Relaxed structures from a DFT study of these cases:
- interstitial O in ScAl (Pm-3m)
- a neutral Al vacancy in ScAl (Pm-3m)
- O trapped at a vacancy of Al in ScAl (Pm-3m)
- a neutral Sc vacancy in ScAl (Pm-3m)
- O trapped at a vacancy of Sc in ScAl (Pm-3m); O next to 2 Al and 3 Sc
- O migration by the interstitial mechanism in ScAl (Pm-3m)

They can include metastable forms, forms that only their symmetry keeps from distorting, and reference structures, such as a clean host or a free molecule. Many lattices were held, and may come from another functional. Learned potentials proposed many of the starting structures, and made any amorphous part.

A supercell (54 Al, 1 O and 54 Sc atoms), relaxed in r2SCAN:
109
Lattice="10.1124 0 10.1124 0 10.1124 10.1124 0 -10.1124 10.1124" pbc="T T T"
Al 1.686 1.667 5.034
Al 1.686 -1.69 5.085
Sc 3.382 0.012 6.742
Sc 0.017 3.371 6.733
Sc 3.355 3.371 6.733
Al 1.686 -1.68 8.399
Al 5.086 -1.68 8.397
Al 1.685 1.681 8.434
Al 5.046 1.713 8.44
Al 1.685 5.06 8.434
Al 1.685 -5.036 8.45
Sc 3.393 -3.34 10.089
Sc 3.377 -0.008 10.106
Sc 6.74 0.009 10.103
Sc 0.012 3.37 10.126
Sc 3.358 3.371 10.126
Sc 6.753 3.371 10.134
Sc 0.057 -6.741 10.168
Sc 3.317 -6.741 10.169
Al 1.684 -8.64 11.799
O 1.681 -6.742 11.798
Al 5.033 -5.032 11.797
Al 1.687 -4.844 11.799
Al 1.685 -1.695 11.799
Al 5.08 -1.682 11.798
Al 8.404 -1.687 11.798
Al 1.686 1.658 11.8
Al 5.049 1.681 11.799
Al 8.453 1.66 11.799
Al 1.685 5.084 11.798
Al 5.049 5.062 11.797
Al 1.686 8.436 11.799
Sc 0.055 -6.741 13.428
Sc 3.315 -6.742 13.428
Sc 6.743 -3.378 13.493
Sc 10.106 -3.361 13.491
Sc 3.393 -3.34 13.507
Sc 3.378 -0.009 13.491
Sc 6.74 0.008 13.494
Sc 10.091 -0.03 13.509
Sc 0.012 3.372 13.471
Sc 3.359 3.372 13.471
Sc 6.752 3.372 13.462
Sc 6.74 6.734 13.493
Sc 3.378 6.751 13.491
Sc 3.393 10.082 13.508
Al 5.04 -8.391 15.15
Al 1.686 -5.037 15.147
Al 8.444 1.72 15.15
Al 5.04 -5.091 15.151
Al 8.436 -5.082 15.157
Al 1.687 -1.681 15.198
Al 5.086 -1.681 15.2
Al 8.397 -1.69 15.2
Al 1.686 1.682 15.161
Al 5.047 1.714 15.156
Al 5.047 5.029 15.157
Al 8.444 5.023 15.151
Al 1.686 5.061 15.162
Al 5.087 8.422 15.2
Sc 6.742 -10.066 16.855
Sc 6.743 -6.741 16.855
Sc 3.382 -3.382 16.856
Sc 6.741 -3.416 16.856
Sc 10.102 -3.381 16.853
Sc 3.382 0.012 16.853
Sc 6.741 0.046 16.854
Sc 10.102 0.011 16.855
Sc 0.017 3.371 16.862
Sc 3.354 3.371 16.863
Sc 6.742 3.371 16.855
Sc 3.382 6.731 16.854
Sc 6.742 6.697 16.856
Sc 10.102 6.731 16.855
Al 1.686 -1.689 18.511
Al 5.086 -1.689 18.509
Al 8.397 -1.68 18.509
Al 8.398 8.423 18.509
Al 8.445 -8.393 18.559
Al 5.047 -5.084 18.553
Al 8.445 -5.091 18.559
Al 1.685 1.665 18.561
Al 5.04 1.72 18.559
Al 8.438 1.713 18.551
Al 5.039 5.021 18.56
Al 8.438 5.029 18.552
Sc 3.377 -3.361 20.217
Sc 6.741 -3.378 20.215
Sc 10.091 -3.339 20.199
Sc 3.392 -0.03 20.201
Sc 6.744 0.009 20.216
Sc 10.106 -0.008 20.218
Sc 6.733 3.371 20.245
Sc 6.743 6.734 20.215
Sc 10.106 6.751 20.218
Sc 10.091 10.082 20.2
Al 8.456 -5.03 21.91
Al 5.079 -1.688 21.91
Al 8.405 -1.683 21.911
Al 5.031 1.662 21.911
Al 8.435 1.681 21.912
Al 8.435 5.062 21.91
Sc 10.092 -3.34 23.622
Sc 6.743 0.007 23.605
Sc 10.106 -0.009 23.604
Sc 6.732 3.371 23.576
Al 8.396 -1.681 25.313
Al 8.436 1.713 25.268
Sc 10.101 0.011 26.964

A supercell (53 Al, 1 O and 54 Sc atoms), relaxed in r2SCAN:
108
Lattice="10.1124 0 10.1124 0 10.1124 10.1124 0 -10.1124 10.1124" pbc="T T T"
Sc 0.002 -3.36 3.387
Sc 3.346 0.053 3.423
Sc 0.105 0.134 3.505
Sc 0.105 3.236 3.505
Al 1.714 -1.681 5.057
Sc 0.105 0.134 6.609
Sc 0.105 3.237 6.608
Sc 0.002 -3.361 6.726
Sc 3.346 0.054 6.69
Sc 3.345 3.319 6.69
Sc 3.374 -3.371 6.756
Sc 6.735 -0.01 6.752
Al 1.664 -5.064 8.419
Al 1.662 -1.651 8.393
Al 5.045 -1.685 8.426
Al 1.711 1.686 8.425
Al 5.054 1.687 8.437
Al 1.66 5.023 8.393
Sc 0.001 -10.099 10.121
Sc 0 -6.755 10.121
Sc 3.373 -6.726 10.114
Sc 0.001 -3.37 10.113
Sc 3.336 -3.371 10.113
Sc 0.001 0.014 10.104
Sc 3.374 -0.014 10.112
Sc 6.762 -0.007 10.117
Sc 0 3.357 10.104
Sc 3.373 3.386 10.112
Sc 0.001 6.743 10.113
Sc 3.336 6.742 10.113
Al 1.711 -8.427 11.8
Al 1.66 -5.089 11.833
Al 5.046 -5.056 11.799
Al 1.665 -1.676 11.807
Al 5.055 -1.707 11.776
Al 8.494 -1.637 11.847
Al 1.695 1.686 11.799
Al 5.056 1.687 11.776
Al 8.441 1.685 11.846
Al 1.664 5.048 11.807
Al 5.056 5.078 11.776
Al 1.662 8.462 11.833
Sc 3.345 -6.794 13.535
Sc 6.736 -6.731 13.473
Sc 0.002 -3.378 13.499
Sc 3.373 -3.37 13.47
Sc 6.761 -3.365 13.478
Sc 0.008 0.015 13.498
Sc 3.382 -0.004 13.478
Sc 6.722 -0.021 13.461
Sc 0.007 3.357 13.498
Sc 3.381 3.376 13.478
Sc 6.723 3.393 13.461
Sc 3.373 6.742 13.47
Al 5.077 -8.425 15.169
Al 1.712 -5.06 15.169
Al 8.428 -5.065 15.169
Al 5.053 -5.048 15.169
Al 1.697 -1.681 15.169
Al 5.056 -1.703 15.169
Al 8.439 -1.635 15.169
Al 1.717 1.686 15.169
Al 5.067 1.687 15.169
Al 8.208 1.686 15.169
O 10.048 1.686 15.169
Al 8.441 5.007 15.169
Al 1.696 5.053 15.169
Al 5.056 5.075 15.169
Al 5.052 8.419 15.169
Sc 0.002 -3.379 16.839
Sc 0.008 0.015 16.84
Sc 0.007 3.357 16.84
Sc 6.736 -6.73 16.864
Sc 3.373 -3.371 16.868
Sc 6.761 -3.366 16.86
Sc 3.382 -0.004 16.86
Sc 6.722 -0.021 16.877
Sc 3.382 3.376 16.86
Sc 6.723 3.393 16.877
Sc 6.761 6.737 16.86
Al 8.427 -8.427 18.53
Al 5.046 -5.056 18.539
Al 8.459 -5.068 18.525
Al 1.665 -1.676 18.531
Al 8.493 -1.637 18.49
Al 1.696 1.686 18.539
Al 8.441 1.685 18.491
Al 8.495 5.009 18.49
Al 8.458 8.441 18.525
Al 5.055 -1.708 18.562
Al 5.056 1.687 18.562
Al 5.056 5.078 18.562
Sc 6.763 -6.733 20.23
Sc 6.788 -3.37 20.225
Sc 3.374 -0.014 20.226
Sc 6.762 -0.007 20.221
Sc 6.764 3.379 20.221
Sc 6.788 6.742 20.225
Al 5.045 -1.685 21.912
Al 8.458 -1.671 21.926
Al 5.054 1.687 21.901
Al 8.427 1.685 21.92
Al 8.459 5.044 21.926
Al 8.495 -5.103 21.96
Sc 6.761 -3.375 23.59
Sc 6.735 -0.01 23.586
Al 8.427 -1.675 25.282
Al 8.4 1.685 25.281

A supercell (54 Al, 1 O and 53 Sc atoms), relaxed in r2SCAN:
108
Lattice="10.1124 0 10.1124 0 10.1124 10.1124 0 -10.1124 10.1124" pbc="T T T"
O 1.791 0.001 1.79
Sc 0.125 0 3.333
Sc 3.341 0 3.344
Al 1.674 -1.725 5.055
Al 1.674 1.726 5.055
Sc 3.354 0 6.714
Sc 0.033 0 6.767
Sc 6.833 0 6.835
Al 1.685 -5.014 8.379
Al 1.709 -1.71 8.417
Al 5.01 -1.658 8.422
Al 1.709 1.711 8.416
Al 5.01 1.659 8.422
Al 1.685 5.015 8.379
Sc 3.391 -3.395 10.101
Sc 0.001 -3.343 10.114
Sc 6.799 -3.297 10.101
Sc 0.035 0.001 10.149
Sc 3.324 0.001 10.133
Sc 6.645 0 10.137
Sc 0.001 3.344 10.114
Sc 6.799 3.298 10.101
Sc 3.391 3.396 10.101
Al 8.615 -1.553 11.619
Al 8.615 1.554 11.618
Al 1.56 -8.296 11.672
Al 1.56 8.295 11.673
Al 5.095 -5.055 11.773
Al 1.699 -5.032 11.814
Al 1.721 -1.753 11.838
Al 5.011 -1.704 11.814
Al 5.011 1.705 11.814
Al 1.721 1.754 11.838
Al 1.699 5.033 11.814
Al 5.095 5.056 11.773
Sc 0.015 0 13.44
Sc 6.822 0 13.395
Sc 3.371 -6.742 13.489
Sc 6.722 -6.729 13.513
Sc 3.414 -3.422 13.53
Sc 10.074 -3.358 13.457
Sc 6.785 -3.316 13.463
Sc 3.362 0 13.477
Sc 6.785 3.317 13.463
Sc 3.414 3.423 13.53
Sc 10.075 3.358 13.457
Sc 3.371 6.742 13.489
Sc 6.722 6.73 13.513
Al 1.697 -1.704 15.126
Al 1.697 1.705 15.126
Al 5.086 -8.46 15.197
Al 1.658 -5.054 15.214
Al 5.118 -5.054 15.232
Al 8.403 -5.062 15.217
Al 5.042 -1.619 15.155
Al 8.468 -1.618 15.162
Al 5.042 1.62 15.155
Al 8.468 1.619 15.162
Al 1.658 5.054 15.215
Al 5.118 5.055 15.232
Al 8.403 5.063 15.217
Al 5.086 8.461 15.197
Sc 3.401 -6.732 16.835
Sc 6.729 -3.304 16.844
Sc 0.02 0 16.763
Sc 6.729 3.305 16.843
Sc 3.401 6.733 16.835
Sc 6.808 -6.831 16.924
Sc 10.098 -6.817 16.915
Sc 10.088 -3.359 16.854
Sc 3.349 -3.314 16.899
Sc 3.282 0 16.936
Sc 6.739 0 16.853
Sc 3.349 3.315 16.899
Sc 10.088 3.359 16.854
Sc 6.808 6.832 16.924
Sc 10.098 6.817 16.915
Al 5.101 -5.062 18.518
Al 8.39 -5.011 18.504
Al 8.39 5.012 18.504
Al 5.101 5.063 18.518
Al 8.435 -1.65 18.553
Al 5.05 -1.619 18.582
Al 5.05 1.62 18.582
Al 8.435 1.651 18.553
Al 1.506 -1.55 18.73
Al 1.506 1.551 18.73
Al 8.653 -8.635 18.771
Al 8.653 8.635 18.771
Sc 10.091 -6.591 20.203
Sc 3.341 -3.358 20.187
Sc 6.74 -3.36 20.204
Sc 3.341 3.358 20.187
Sc 6.74 3.361 20.204
Sc 10.091 6.592 20.203
Sc 6.762 0 20.265
Sc 3.336 0 20.351
Al 8.383 -5.016 21.912
Al 5.05 -1.729 21.904
Al 8.417 -1.712 21.934
Al 5.05 1.73 21.904
Al 8.417 1.712 21.934
Al 8.383 5.016 21.912
Sc 10.099 -3.397 23.62
Sc 6.714 0 23.578
Sc 10.099 3.398 23.62
Al 8.419 -1.66 25.238
Al 8.419 1.661 25.238
